Monoclinic Fr2Li3Cl5 from first principles

This crystal was modelled from Fr2Na3Br5 (C2/m; itself a constructed crystal) by replacing Br by Cl, then replacing Na by Li.

Method
We optimised the atoms and lattice with plane-wave HSE06, keeping the symmetry. For comparison we relaxed it with r2SCAN and the machine-learned potential PET-MAD-S 1.6.

Computing times, on virtual CPUs of a shared Intel Xeon server
Method | k-points | One run
HSE06 | 4×4×4 | 2.6 min on 2 CPUs
r2SCAN | 6×6×6 | 2.5 min on 1 CPU
DD-r2SCANH | 4×4×4 | 2.4 min on 4 CPUs
PET-MAD-S 1.6 | n/a | under 1 s on 1 CPU
One run is the wall time to compute the 10-atom cell from scratch, at fixed geometry with those k-points, plus any analysis of its bands, orbitals and charges, which differs between methods. One run of DD-r2SCANH leaves out the run for its permittivity. Semilocal runs correct the energies, forces and stresses of HSE06 for a coarse k-mesh, and a single run's time leaves them out.

An atom moved by 1.1 Å as the cell relaxed, so its bonds may not be those that it was built with. The cell's proportions changed by 29% as it relaxed. The HSE06 k-mesh is coarse, which can put its gap about 0.05 eV off.

Structure
The crystal is monoclinic (C2/m). Its primitive cell in extended XYZ format, in Å:
10
Lattice="0 -4.1947 0 -7.6104 2.0974 -0.9648 -2.6122 2.0974 -9.1585" pbc="T T T"
Li 0 0 0
Li -6.808 0 -3.423
Li -3.415 0 -6.7
Cl -5.111 0 -5.062
Cl -2.242 -2.097 -6.567
Cl -7.981 2.097 -3.556
Cl -4.361 0 -8.809
Cl -5.862 0 -1.314
Fr -3.33 -2.097 -2.844
Fr -6.893 2.097 -7.279

Fr has 7 Cl at 3.53 to 3.64 Å.

Properties
Property | HSE06 | r2SCAN | PET-MAD-S 1.6
Band gap (eV) | 6.05 | 5.49 | n/a
Formation energy (eV/atom) | −1.968 | −2.111 | −2.098
Volume per atom (Å³) | 28.18 | 27.80 | 27.88
Bulk modulus (GPa) | n/a | n/a | 18
Harmonic-mean electron mass (m_e) | n/a | 0.411 | n/a
Harmonic-mean hole mass (m_e) | n/a | 1.87 | n/a

In HSE06 the gap is direct. The hybrid DD-r2SCANH in a DFT program disagrees on the band gap, giving 8.08 eV.

Stability
At 0 K, HSE06 finds it unstable, with imaginary vibration at the zone centre (down to 75i cm⁻¹), though PBEsol in a DFT program finds no imaginary vibration at the zone centre.